Relaxed structures from a DFT study of these cases:
- the reaction Al(CH3COO)* + CH3COOH(g) → Al(CH3COO)2* + H* (on O) at a top Al atom (originally bonded to 3 O) on bare α-Al2O3(0001)
- a top Al atom (originally bonded to 3 O) carrying 1 CH3COO (the surface has 1 H on its O atoms) on bare α-Al2O3(0001)
- a top Al atom (originally bonded to 3 O) carrying 2 CH3COO (the surface has 2 H on its O atoms) on bare α-Al2O3(0001)

They can include metastable forms and reference structures, such as a clean host or a free molecule. Learned potentials proposed many of the starting structures, and made any amorphous part.

A slab (Al56C4H8O88), relaxed in r2SCAN+rVV10 with the first 35 atoms held:
156
Lattice="12.5758 0 0 -6.2879 10.891 0 0 0 27.5" pbc="T T F"
Al 0.001 0 6
Al 8.085 1.556 6
Al 3.594 3.112 6
Al -0.897 4.668 6
Al 7.187 6.224 6
Al 2.696 7.78 6
Al -1.796 9.335 6
O 11.002 0.59 6.137
O 1.299 1.069 6.137
O 3.871 1.453 6.137
O 6.511 2.146 6.137
O 9.383 2.625 6.137
O -0.621 3.009 6.137
O 2.019 3.702 6.137
O 4.892 4.181 6.137
O 7.464 4.565 6.137
O -2.472 5.258 6.137
O 0.401 5.737 6.137
O 2.972 6.121 6.137
O 5.612 6.814 6.137
O -4.091 7.293 6.137
O -1.519 7.677 6.137
O 1.121 8.369 6.137
O 3.994 8.848 6.137
O 6.565 9.233 6.137
O -3.37 9.925 6.137
O -0.498 10.404 6.137
O 2.074 10.789 6.137
Al 5.391 1.038 7.002
Al 0.899 2.594 7.002
Al 8.984 4.149 7.002
Al 4.492 5.705 7.002
Al 0.001 7.261 7.002
Al -4.491 8.817 7.002
Al 3.594 10.373 7.002
Al 2.697 0.52 7.285
Al 10.782 2.074 7.28
Al 6.288 3.632 7.281
Al 1.799 5.185 7.281
Al -2.695 6.742 7.281
Al 5.388 8.3 7.287
Al 0.9 9.851 7.282
O 4.275 0.054 8.288
O 6.786 0.552 8.28
O 9.595 0.93 8.285
O -0.208 1.611 8.282
O 2.304 2.108 8.285
O 5.103 2.485 8.28
O 7.856 3.178 8.274
O 10.378 3.673 8.273
O 0.618 4.05 8.27
O 3.385 4.73 8.272
O 5.891 5.231 8.276
O 8.689 5.609 8.283
O -1.112 6.29 8.273
O 1.405 6.784 8.278
O 4.205 7.155 8.273
O 6.971 7.846 8.283
O -3.088 8.341 8.287
O -0.287 8.712 8.282
O 2.479 9.398 8.283
O 5.001 9.901 8.3
O -4.772 10.271 8.293
Al 0.017 0.003 9.2
Al 8.064 1.55 9.158
Al 3.6 3.117 9.173
Al -0.895 4.677 9.161
Al 7.17 6.227 9.176
Al 2.703 7.775 9.174
Al -1.79 9.33 9.184
Al 5.384 1.033 9.586
Al 0.931 2.597 9.599
Al 8.958 4.179 9.595
Al 4.49 5.702 9.583
Al 0.012 7.253 9.572
Al -4.494 8.815 9.571
Al 3.591 10.355 9.608
O 9.148 2.511 10.405
O -0.612 3.217 10.397
O 2.224 3.594 10.445
O 8.388 0.121 10.494
O 11.193 0.517 10.495
O 1.077 0.994 10.532
O 3.883 1.648 10.477
O 6.678 2.018 10.486
O 4.718 4.087 10.477
O 7.46 4.792 10.47
O -2.286 5.128 10.456
O 0.208 5.644 10.479
O 2.985 6.314 10.48
O 5.778 6.704 10.477
O 8.303 7.201 10.485
O -1.496 7.868 10.482
O 1.291 8.247 10.472
O 3.814 8.732 10.453
O 6.592 9.443 10.503
O -3.213 9.796 10.509
O -0.679 10.308 10.491
Al 10.722 2.146 11.136
Al -2.678 6.698 11.437
Al 2.684 0.537 11.504
Al 6.307 3.632 11.478
Al 1.777 5.144 11.469
Al 5.377 8.317 11.483
Al 0.923 9.849 11.484
Al 3.601 3.105 11.748
Al 2.694 7.767 11.747
Al -0.019 0.064 11.847
Al 8.125 1.55 11.764
Al -0.939 4.605 11.777
Al 7.17 6.198 11.756
Al -1.792 9.319 11.775
O 10.536 3.398 12.501
O 7.002 0.458 12.649
O 2.498 2.002 12.611
O 5.135 2.69 12.61
O 7.724 3.084 12.597
H 8.422 3.758 12.646
O 0.612 4.167 12.551
O 3.184 4.617 12.63
O 6.056 5.108 12.628
O 8.722 5.727 12.566
O -1.311 6.143 12.636
O 1.573 6.643 12.615
O 4.209 7.366 12.631
O 6.788 7.733 12.618
O -2.92 8.184 12.616
Al -4.493 8.821 12.573
O -0.268 8.9 12.622
O 2.303 9.296 12.576
O 5.139 9.805 12.602
O -4.769 10.486 12.641
O -2.184 10.846 12.63
Al 5.406 1.028 12.712
O 9.695 1.107 12.697
Al 4.478 5.7 12.731
Al -0.009 7.228 12.669
O -0.325 1.523 12.999
Al 3.579 10.267 13.137
Al 1.055 2.642 13.234
H 8.915 5.955 13.476
Al 10.761 2.233 13.773
O 1.123 2.992 15.023
O -1.048 3.471 14.995
O 3.444 10.275 14.955
O 10.043 1.557 15.34
C 0.107 3.62 15.466
C 9.667 0.403 15.695
H 0.819 5.479 16.113
C 0.326 4.611 16.56
H 8.022 0.421 16.995
H -0.613 4.918 17.011
C 9.098 0.244 17.065
H 1.011 4.201 17.301
H 2.963 10.121 17.424
H 9.518 0.98 17.745

A slab (Al56C4H8O88), relaxed in r2SCAN+rVV10 with the first 35 atoms held:
156
Lattice="12.5758 0 0 -6.2879 10.891 0 0 0 27.5" pbc="T T F"
Al 0.001 0 6
Al 8.085 1.556 6
Al 3.594 3.112 6
Al -0.897 4.668 6
Al 7.187 6.224 6
Al 2.696 7.78 6
Al -1.796 9.335 6
O 11.002 0.59 6.137
O 1.299 1.069 6.137
O 3.871 1.453 6.137
O 6.511 2.146 6.137
O 9.383 2.625 6.137
O -0.621 3.009 6.137
O 2.019 3.702 6.137
O 4.892 4.181 6.137
O 7.464 4.565 6.137
O -2.472 5.258 6.137
O 0.401 5.737 6.137
O 2.972 6.121 6.137
O 5.612 6.814 6.137
O -4.091 7.293 6.137
O -1.519 7.677 6.137
O 1.121 8.369 6.137
O 3.994 8.848 6.137
O 6.565 9.233 6.137
O -3.37 9.925 6.137
O -0.498 10.404 6.137
O 2.074 10.789 6.137
Al 5.391 1.038 7.002
Al 0.899 2.594 7.002
Al 8.984 4.149 7.002
Al 4.492 5.705 7.002
Al 0.001 7.261 7.002
Al -4.491 8.817 7.002
Al 3.594 10.373 7.002
Al 2.694 0.518 7.284
Al 10.783 2.075 7.28
Al 6.29 3.635 7.279
Al 1.798 5.186 7.281
Al -2.695 6.742 7.283
Al 5.39 8.3 7.287
Al 0.9 9.849 7.282
O 4.281 0.054 8.287
O 6.787 0.555 8.279
O 9.598 0.934 8.286
O -0.204 1.61 8.282
O 2.31 2.105 8.292
O 5.101 2.485 8.28
O 7.856 3.172 8.275
O 10.378 3.67 8.278
O 0.62 4.047 8.27
O 3.383 4.732 8.27
O 5.89 5.232 8.273
O 8.69 5.605 8.281
O -1.111 6.292 8.274
O 1.404 6.787 8.278
O 4.203 7.157 8.274
O 6.969 7.846 8.284
O -3.091 8.336 8.282
O -0.29 8.72 8.29
O 2.478 9.401 8.282
O 4.997 9.903 8.296
O -4.772 10.271 8.29
Al 8.073 1.547 9.155
Al 3.598 3.125 9.175
Al -0.892 4.677 9.163
Al 7.175 6.229 9.18
Al 2.7 7.779 9.175
Al -1.807 9.323 9.187
Al -6.271 10.888 9.197
Al 5.384 1.031 9.549
Al 0.931 2.59 9.602
Al 8.963 4.185 9.598
Al 4.49 5.711 9.577
Al 0.008 7.255 9.581
Al -4.497 8.809 9.593
Al 3.597 10.355 9.608
O 9.133 2.521 10.428
O -0.609 3.212 10.402
O 2.23 3.586 10.447
O 8.392 0.123 10.487
O 11.192 0.522 10.492
O 1.08 0.986 10.536
O 3.91 1.634 10.5
O 6.664 2.012 10.491
O 4.711 4.089 10.463
O 7.449 4.776 10.452
O -2.279 5.128 10.46
O 0.219 5.636 10.471
O 2.987 6.315 10.48
O 5.778 6.697 10.484
O 8.3 7.189 10.48
O -1.498 7.879 10.486
O 1.295 8.251 10.474
O 3.816 8.733 10.454
O 6.575 9.451 10.489
O -3.201 9.8 10.485
O -0.669 10.348 10.526
Al 10.721 2.151 11.152
Al 6.29 3.646 11.426
Al 2.677 0.512 11.51
Al 1.785 5.147 11.47
Al -2.685 6.691 11.481
Al 5.389 8.314 11.479
Al 0.938 9.845 11.496
Al 2.704 7.769 11.748
Al -0.022 0.052 11.838
Al 8.131 1.545 11.76
Al 3.596 3.102 11.761
Al -0.915 4.615 11.771
Al 7.196 6.188 11.766
Al -1.802 9.307 11.78
Al 5.401 1.006 12.442
O 10.548 3.431 12.511
O 7.009 0.461 12.643
O 2.489 1.991 12.602
O 5.15 2.683 12.591
O 7.732 3.106 12.588
O 0.627 4.165 12.557
O 3.195 4.619 12.629
O 6.064 5.09 12.622
O 8.725 5.773 12.602
O -1.286 6.148 12.627
O 1.583 6.646 12.616
O 4.218 7.366 12.63
O 6.789 7.726 12.621
O -2.922 8.19 12.624
O -0.264 8.902 12.622
O 2.317 9.298 12.584
O 5.143 9.799 12.609
O -2.199 10.836 12.62
O 9.706 1.117 12.664
H 8.894 4.825 12.703
Al 4.491 5.701 12.72
Al 0.004 7.235 12.707
Al -4.493 8.801 12.74
O -4.78 10.464 12.651
O -0.346 1.522 12.995
Al 3.589 10.281 13.136
Al 1.047 2.63 13.229
H 7.327 3.098 13.458
Al 10.734 2.258 13.771
O 3.421 10.4 14.945
O 1.162 2.932 15.025
O -1.021 3.344 15.075
O 9.726 1.716 15.243
C 9.378 0.551 15.584
C 0.137 3.468 15.55
H 7.558 0.017 16.484
H 0.826 5.233 16.451
C 8.537 0.38 16.803
C 0.336 4.309 16.766
H -0.611 4.542 17.243
H 8.43 1.316 17.343
H 2.684 10.5 17.438
H 1.015 3.806 17.454

A slab (Al56C4H8O88), relaxed in r2SCAN+rVV10 with the first 35 atoms held:
156
Lattice="12.5758 0 0 -6.2879 10.891 0 0 0 27.5" pbc="T T F"
Al 0.001 0 6
Al 8.085 1.556 6
Al 3.594 3.112 6
Al -0.897 4.668 6
Al 7.187 6.224 6
Al 2.696 7.78 6
Al -1.796 9.335 6
O 11.002 0.59 6.137
O 1.299 1.069 6.137
O 3.871 1.453 6.137
O 6.511 2.146 6.137
O 9.383 2.625 6.137
O -0.621 3.009 6.137
O 2.019 3.702 6.137
O 4.892 4.181 6.137
O 7.464 4.565 6.137
O -2.472 5.258 6.137
O 0.401 5.737 6.137
O 2.972 6.121 6.137
O 5.612 6.814 6.137
O -4.091 7.293 6.137
O -1.519 7.677 6.137
O 1.121 8.369 6.137
O 3.994 8.848 6.137
O 6.565 9.233 6.137
O -3.37 9.925 6.137
O -0.498 10.404 6.137
O 2.074 10.789 6.137
Al 5.391 1.038 7.002
Al 0.899 2.594 7.002
Al 8.984 4.149 7.002
Al 4.492 5.705 7.002
Al 0.001 7.261 7.002
Al -4.491 8.817 7.002
Al 3.594 10.373 7.002
Al 2.697 0.523 7.283
Al 10.778 2.076 7.287
Al 6.288 3.624 7.28
Al 1.799 5.187 7.284
Al -2.691 6.74 7.278
Al 5.384 8.3 7.284
Al 0.901 9.856 7.284
O 4.264 0.06 8.286
O 6.793 0.555 8.274
O 9.6 0.929 8.281
O -0.219 1.622 8.284
O 2.294 2.114 8.281
O 5.093 2.483 8.273
O 7.875 3.179 8.281
O 10.385 3.68 8.289
O 0.608 4.048 8.281
O 3.375 4.729 8.283
O 5.889 5.222 8.271
O 8.698 5.617 8.276
O -1.113 6.289 8.275
O 1.401 6.787 8.276
O 4.206 7.159 8.279
O 6.981 7.845 8.284
O -3.09 8.342 8.288
O -0.283 8.711 8.268
O 2.487 9.392 8.285
O 5.007 9.89 8.297
O -4.786 10.268 8.288
Al 7.174 6.217 9.133
Al 0 0.017 9.19
Al 8.091 1.545 9.186
Al 3.584 3.104 9.179
Al -0.893 4.68 9.178
Al 2.696 7.774 9.186
Al -1.778 9.337 9.174
Al -4.486 8.824 9.545
Al 5.379 1.028 9.603
Al 0.889 2.605 9.586
Al 9.003 4.145 9.609
Al 4.472 5.709 9.605
Al 0.018 7.266 9.567
Al 3.588 10.363 9.592
O 6.687 2.042 10.422
O 4.717 4.057 10.447
O 7.488 4.816 10.438
O 5.797 6.701 10.446
O -0.693 10.293 10.446
O 8.376 0.103 10.478
O 11.177 0.464 10.487
O 1.105 0.989 10.483
O 3.889 1.688 10.5
O 9.176 2.527 10.482
O -0.632 3.226 10.479
O 2.182 3.589 10.478
O -2.312 5.177 10.481
O 0.207 5.656 10.478
O 2.962 6.339 10.455
O 8.318 7.206 10.528
O -1.488 7.896 10.455
O 1.283 8.256 10.493
O 3.814 8.744 10.496
O 6.623 9.402 10.539
O -3.228 9.806 10.497
Al 6.329 3.624 11.251
Al -2.636 6.785 11.413
Al 2.705 0.556 11.505
Al 10.741 2.078 11.478
Al 1.801 5.183 11.472
Al 5.363 8.259 11.521
Al 0.892 9.896 11.48
Al 7.138 6.206 11.691
Al 12.563 0.017 11.786
Al 8.046 1.634 11.816
Al 3.633 3.127 11.788
Al -0.955 4.67 11.761
Al 2.707 7.759 11.774
Al -1.787 9.387 11.764
Al -4.519 8.836 12.397
O 6.006 5.083 12.516
O 4.103 0.014 12.589
O 6.911 0.486 12.579
O 9.574 1.152 12.633
O -0.42 1.549 12.622
O 2.48 2.037 12.643
O 7.576 3.163 12.61
O 10.503 3.554 12.615
O 0.578 4.263 12.62
O 3.195 4.658 12.576
O -1.313 6.222 12.588
O 1.575 6.661 12.632
O 4.215 7.302 12.644
O 6.795 7.703 12.617
O -2.93 8.233 12.567
O -0.285 8.941 12.627
O 2.286 9.297 12.626
O 5.151 9.777 12.628
O -4.771 10.5 12.62
Al 0.893 2.609 12.73
H 9.553 3.724 12.697
Al 0.009 7.281 12.653
Al 3.573 10.383 12.738
O 5.147 2.726 12.787
O 8.653 5.809 12.769
Al 5.373 0.997 13.17
Al 4.444 5.679 13.162
Al 6.446 3.852 13.847
C 8.636 5.645 14.056
O 7.75 4.967 14.618
H -2.608 7.228 14.569
O 5.037 4.938 14.7
H -2.011 5.6 14.869
C -2.892 6.242 14.927
O 5.427 0.875 14.986
O 6.561 2.76 15.349
H 4.49 4.635 15.423
C 6.091 1.656 15.729
H -3.264 6.258 15.949
H 6.962 0.332 17.121
C 6.33 1.222 17.139
H 5.384 0.926 17.593
H 6.812 2.005 17.717
